Relaxed structures from a DFT study of a free-standing 0.63 nm thick (110) film of RhAl (Pm-3m); 3 atomic layers, with 8 H atoms/nm² adsorbed in an ordered layer on the top face

They can include metastable forms, forms that only their symmetry keeps from distorting, and reference structures, such as a clean host or a free molecule. Many lattices were held, and may come from another functional.

A film (3 Al, 1 H and 3 Rh atoms), relaxed in PBEsol:
7
Lattice="2.9774 0 0 0 4.2107 0 0 0 19.2" pbc="T T F"
Al 1.495 2.158 7.337
Rh 0.005 0.052 7.512
Rh 0.006 2.198 9.465
Al 1.494 0.065 9.558
H 0.003 1.523 10.976
Rh 0.004 4.189 11.637
Al 1.492 2.146 12.118

A film (3 Al, 1 H and 3 Rh atoms), relaxed in PBEsol:
7
Lattice="2.9774 0 0 0 4.2107 0 0 0 19.2" pbc="T T F"
Al 1.494 1.845 7.468
Rh 0.005 3.951 7.618
Rh 0.005 1.847 9.646
Al 1.494 3.952 9.619
Rh 0.005 3.978 11.729
Al 1.493 1.854 11.75
H 1.493 3.676 12.754

A film (3 Al, 1 H and 3 Rh atoms), relaxed in PBEsol:
7
Lattice="2.9774 0 0 0 4.2107 0 0 0 19.2" pbc="T T F"
Al 1.494 2.034 7.468
Rh 0.005 4.147 7.574
Rh 0.005 2.023 9.61
Al 1.494 4.115 9.593
Rh 0.005 4.034 11.631
Al 1.494 1.931 11.781
H 0.002 0.714 13.003

A film (3 Al, 1 H and 3 Rh atoms), relaxed in r2SCAN:
7
Lattice="2.9774 0 0 0 4.2107 0 0 0 19.2" pbc="T T F"
Al 1.455 2.176 7.375
Rh 2.944 0.071 7.509
Al 1.455 0.066 9.52
Rh 2.944 2.171 9.545
Rh 2.944 0.03 11.637
Al 1.455 2.157 11.652
H 1.455 0.395 12.658

A film (3 Al, 1 H and 3 Rh atoms), relaxed in PBEsol:
7
Lattice="2.9774 0 0 0 4.2107 0 0 0 19.2" pbc="T T F"
Al 1.494 1.896 7.288
Rh 0.005 3.993 7.395
Rh 0.005 1.908 9.431
Al 1.494 4.027 9.413
Rh 0.005 4.105 11.449
Al 1.494 1.996 11.597
H 0.005 3.178 12.799

A film (3 Al, 1 H and 3 Rh atoms), relaxed in r2SCAN:
7
Lattice="2.9774 0 0 0 4.2107 0 0 0 19.2" pbc="T T F"
Al 1.494 1.898 7.295
Rh 0.005 3.993 7.381
Rh 0.005 1.909 9.427
Al 1.494 4.028 9.412
Rh 0.005 4.104 11.456
Al 1.494 1.996 11.6
H 0.005 3.175 12.801
